Relaxed structures: R-3m NaTlO2(10-14) on P3221 SiO2(01-11)

3 cells of NaTlO2(10-14) on 2 of SiO2(01-11), with [12-3-1] along [1-213]; the film is strained by +3.1% and −3.6% in the plane and +0.9% along its normal. The learned potential PET-MAD placed the film on the substrate, for up to three pairs of terminations. DFT then relaxed up to 6 Å on each side of the interface, with the rest of the substrate held and the rest of the film rigid, and the same atoms of each slab alone.

The interface (30 Na, 132 O, 36 Si and 30 Tl atoms), relaxed in r2SCAN+rVV10:
228
Lattice="-2.437 6.8404 0 -9.748 0 0 0 0 56" pbc="T T F"
O -11.077 5.478 6.667
O -6.203 5.478 6.667
O -7.939 3.472 7.466
O -3.066 3.472 7.466
Si -7.017 4.816 7.781
Si -2.143 4.816 7.781
O -9.861 1.616 7.931
O -4.987 1.616 7.931
Si -8.438 2.265 8.351
Si -3.564 2.265 8.351
O -7.445 0.99 8.48
O -2.571 0.99 8.48
Si -5.941 0.562 8.636
Si -1.067 0.562 8.636
O -8.102 5.864 8.57
O -3.228 5.864 8.57
O -11.042 4.306 9.139
O -6.168 4.306 9.139
O -8.648 2.708 9.912
O -3.774 2.708 9.912
O -5.596 0.84 10.582
O -0.722 0.84 10.582
Si -11.028 4.703 10.67
Si -6.154 4.703 10.67
O -10.036 5.973 10.954
O -5.162 5.973 10.954
Si -9.575 2.236 11.104
Si -4.701 2.236 11.104
O -7.569 5.136 11.305
O -2.695 5.136 11.305
O -10.605 3.386 11.533
O -5.731 3.386 11.533
Si -8.588 6.329 11.524
Si -3.714 6.329 11.524
O -8.641 1.922 12.36
O -3.767 1.922 12.36
O -8.641 6.646 13.1
O -3.767 6.646 13.1
Si -8.616 2.183 13.955
Si -3.742 2.183 13.955
O -10.51 5.115 14.104
O -5.636 5.115 14.104
O -7.656 3.445 14.276
O -2.782 3.445 14.276
Si -9.575 6.402 14.391
Si -4.701 6.402 14.391
O -10.093 2.519 14.506
O -5.219 2.519 14.506
O -8.073 0.849 14.678
O -3.199 0.849 14.678
Si -11.053 3.78 14.826
Si -6.179 3.78 14.826
O -8.641 6.158 15.681
O -3.767 6.158 15.681
O -11.078 4.042 16.422
O -6.204 4.042 16.422
Si -8.616 6.419 17.277
Si -3.742 6.419 17.277
O -8.073 2.51 17.425
O -3.199 2.51 17.425
O -5.219 0.84 17.597
O -0.345 0.84 17.597
Si -7.138 3.797 17.712
Si -2.264 3.797 17.712
O -10.093 6.755 17.827
O -5.219 6.755 17.827
O -8.073 5.085 18
O -3.199 5.085 18
Si -8.616 1.176 18.148
Si -3.742 1.176 18.148
O -6.204 3.553 19.003
O -1.33 3.553 19.003
O -8.641 1.437 19.743
O -3.767 1.437 19.743
Si -11.05 3.81 20.607
Si -6.181 3.815 20.608
O -8.064 6.732 20.759
O -3.185 6.729 20.763
O -10.089 5.07 20.912
O -5.212 5.072 20.918
Si -9.57 1.185 21.037
Si -4.703 1.188 21.038
O -2.786 4.134 21.141
O -7.659 4.147 21.152
O -10.516 2.464 21.311
O -5.646 2.469 21.309
Si -8.62 5.405 21.498
Si -3.736 5.396 21.488
O -8.6 0.966 22.301
O -3.761 0.967 22.325
O -3.753 5.647 23.083
O -8.663 5.664 23.086
Si -8.617 1.161 23.903
Si -3.754 1.182 23.927
O -10.575 4.099 23.927
O -5.677 4.092 23.934
O -7.677 2.408 24.335
O -2.796 2.423 24.309
O -10.114 1.489 24.431
Si -9.613 5.348 24.378
Si -4.699 5.333 24.362
O -5.231 1.506 24.499
O -10.583 6.648 24.621
O -5.682 6.648 24.613
Si -6.167 2.811 24.811
Si -1.287 2.806 24.78
O -8.835 5.058 25.72
O -4.004 5.147 25.772
O -1.161 2.979 26.373
O -6.174 3.19 26.367
Na -6.705 5.468 26.449
Na -1.264 0.489 26.743
Na -8.541 3.067 26.768
Tl -3.07 3.778 27.354
O -3.49 1.742 27.547
Tl -10.039 5.917 27.75
Tl -5.576 1.47 27.793
O -2.36 5.727 27.806
O -7.746 1.315 27.91
O -8.009 6.121 28.089
O -3.18 3.828 29.883
Na -3.028 1.454 29.991
O -5.548 1.662 30.096
Tl -7.965 1.452 30.17
Tl -2.97 5.986 30.156
O -10.409 6.061 30.201
O -0.562 1.35 30.256
Na -10.364 3.721 30.298
O -7.863 3.656 30.305
Tl -5.499 3.788 30.253
O -5.363 5.924 30.256
Na -7.907 6.026 30.293
O -8.003 1.524 32.534
O -5.566 3.804 32.534
O -3.129 6.084 32.534
Na -5.486 1.467 32.595
Tl -0.609 1.468 32.593
Tl -7.92 3.748 32.593
Na -3.049 3.747 32.595
Na -10.36 6.027 32.595
Tl -5.483 6.028 32.593
O -2.966 1.412 32.655
O -10.277 3.692 32.655
O -7.84 5.972 32.655
O -0.712 1.543 34.919
O -8.023 3.823 34.919
O -5.586 6.103 34.919
O -5.423 1.43 35.039
Na -7.944 1.486 34.98
Tl -3.066 1.486 34.978
O -2.986 3.71 35.039
Tl -10.377 3.767 34.978
Na -5.506 3.766 34.98
O -10.297 5.991 35.039
Tl -7.94 6.047 34.978
Na -3.07 6.046 34.98
O -3.169 1.562 37.304
O -10.48 3.842 37.304
O -8.043 6.122 37.304
O -7.88 1.449 37.425
Tl -5.523 1.505 37.363
Na -0.653 1.504 37.365
O -5.443 3.729 37.425
Na -7.964 3.784 37.365
Tl -3.086 3.785 37.363
O -3.006 6.01 37.425
Tl -10.397 6.066 37.363
Na -5.527 6.065 37.365
Tl -7.98 1.524 39.748
Na -3.11 1.523 39.749
O -5.626 1.581 39.689
Na -10.421 3.803 39.749
Tl -5.543 3.804 39.748
O -3.189 3.861 39.689
O -10.5 6.141 39.689
Na -7.984 6.083 39.749
Tl -3.106 6.084 39.748
O -0.589 1.468 39.809
O -7.9 3.748 39.809
O -5.463 6.028 39.809
Na -5.567 1.542 42.135
Tl -0.69 1.543 42.133
O -8.084 1.599 42.074
Tl -8.001 3.823 42.133
Na -3.13 3.822 42.135
O -5.646 3.88 42.074
Na -10.441 6.102 42.135
Tl -5.564 6.103 42.133
O -3.209 6.16 42.074
O -3.046 1.487 42.194
O -10.357 3.767 42.194
O -7.92 6.047 42.194
Na -8.024 1.561 44.519
Tl -3.147 1.562 44.518
O -0.793 1.618 44.459
Tl -10.458 3.842 44.518
Na -5.587 3.841 44.519
O -8.104 3.898 44.459
Tl -8.021 6.122 44.518
Na -3.15 6.121 44.519
O -5.667 6.178 44.459
O -5.503 1.506 44.579
O -3.067 3.786 44.579
O -10.377 6.066 44.579
O -7.953 1.521 46.926
Tl -5.607 1.59 46.901
Na -0.735 1.578 46.883
O -3.238 1.653 46.852
O -5.516 3.801 46.926
O -10.549 3.933 46.852
Na -8.046 3.858 46.883
Tl -3.17 3.87 46.901
Na -5.609 6.139 46.883
O -3.079 6.081 46.926
Tl -10.481 6.151 46.901
O -8.112 6.213 46.852
O -5.642 1.77 49.249
O -3.205 4.05 49.249
O -10.516 6.33 49.249
O -0.714 1.441 49.339
Tl -8.128 1.627 49.263
Na -3.168 1.577 49.322
O -8.025 3.721 49.339
Na -10.479 3.857 49.322
Tl -5.691 3.907 49.263
O -5.588 6.001 49.339
Na -8.042 6.138 49.322
Tl -3.254 6.187 49.263

The strained slab of R-3m NaTlO2(10-14) alone (30 Na, 60 O and 30 Tl atoms), relaxed in r2SCAN+rVV10:
120
Lattice="-2.437 6.8404 0 -9.748 0 0 0 0 35.84" pbc="T T F"
O -3.051 1.594 7.133
O -10.362 3.874 7.133
O -7.925 6.155 7.133
O -7.883 1.25 7.221
Tl -5.393 1.401 7.215
Na -0.6 1.449 7.154
O -5.446 3.53 7.221
Na -7.912 3.728 7.155
Tl -2.956 3.681 7.215
O -3.009 5.81 7.221
Tl -10.267 5.961 7.215
Na -5.474 6.009 7.154
O -5.563 1.511 9.542
O -3.127 3.791 9.542
O -10.437 6.071 9.542
Tl -7.911 1.435 9.576
Na -3.031 1.45 9.593
O -0.53 1.369 9.618
O -7.841 3.649 9.618
Na -10.34 3.731 9.593
Tl -5.474 3.716 9.576
O -5.404 5.929 9.618
Na -7.902 6.01 9.592
Tl -3.037 5.996 9.576
O -8.012 1.52 11.899
O -5.575 3.8 11.899
O -3.138 6.08 11.899
O -2.975 1.407 12.02
Na -5.496 1.462 11.96
Tl -0.618 1.463 11.959
O -10.286 3.687 12.02
Tl -7.929 3.743 11.959
Na -3.059 3.742 11.96
Na -10.37 6.022 11.96
O -7.849 5.967 12.02
Tl -5.492 6.023 11.959
Na -7.953 1.481 14.345
Tl -3.075 1.482 14.344
O -0.721 1.538 14.284
Tl -10.386 3.762 14.344
O -8.032 3.818 14.284
Na -5.516 3.761 14.345
Tl -7.949 6.042 14.344
Na -3.079 6.041 14.345
O -5.595 6.099 14.284
O -5.432 1.426 14.405
O -2.995 3.706 14.405
O -10.306 5.986 14.405
Tl -5.532 1.501 16.729
Na -0.662 1.5 16.73
O -3.179 1.557 16.669
O -10.489 3.837 16.669
Na -7.973 3.78 16.73
Tl -3.095 3.781 16.729
Tl -10.406 6.061 16.729
O -8.053 6.117 16.669
Na -5.536 6.06 16.73
O -7.889 1.445 16.79
O -5.452 3.725 16.79
O -3.015 6.005 16.79
Tl -7.99 1.52 19.114
Na -3.119 1.519 19.115
O -5.636 1.576 19.054
Na -10.43 3.799 19.115
Tl -5.553 3.8 19.114
O -3.199 3.856 19.054
O -10.51 6.136 19.054
Na -7.993 6.079 19.115
Tl -3.116 6.08 19.114
O -0.598 1.463 19.175
O -7.909 3.744 19.175
O -5.472 6.024 19.175
O -8.093 1.595 21.439
O -5.656 3.875 21.439
O -3.219 6.155 21.439
Na -5.576 1.537 21.5
Tl -0.699 1.538 21.499
Tl -8.01 3.818 21.499
Na -3.139 3.818 21.5
Na -10.45 6.098 21.5
Tl -5.573 6.099 21.499
O -3.055 1.482 21.56
O -10.367 3.762 21.56
O -7.93 6.043 21.56
O -0.802 1.614 23.824
O -8.113 3.894 23.824
O -5.676 6.174 23.824
O -5.513 1.501 23.945
Na -8.033 1.556 23.885
Tl -3.156 1.557 23.884
Tl -10.467 3.837 23.884
Na -5.596 3.836 23.885
O -3.076 3.781 23.945
O -10.387 6.061 23.945
Tl -8.03 6.117 23.884
Na -3.159 6.117 23.885
O -3.247 1.648 26.217
Na -0.744 1.574 26.248
O -10.558 3.928 26.217
Na -8.055 3.854 26.248
Na -5.618 6.134 26.248
O -8.121 6.209 26.217
O -7.963 1.516 26.291
Tl -5.616 1.586 26.267
O -5.526 3.796 26.291
Tl -3.179 3.866 26.267
Tl -10.49 6.146 26.267
O -3.089 6.077 26.291
Tl -8.137 1.622 28.628
O -5.651 1.765 28.614
Tl -5.7 3.902 28.628
O -3.214 4.045 28.614
Tl -3.263 6.183 28.628
O -10.525 6.325 28.614
O -0.723 1.436 28.705
Na -3.177 1.573 28.687
O -8.034 3.716 28.705
Na -10.488 3.853 28.687
O -5.597 5.997 28.705
Na -8.052 6.133 28.687
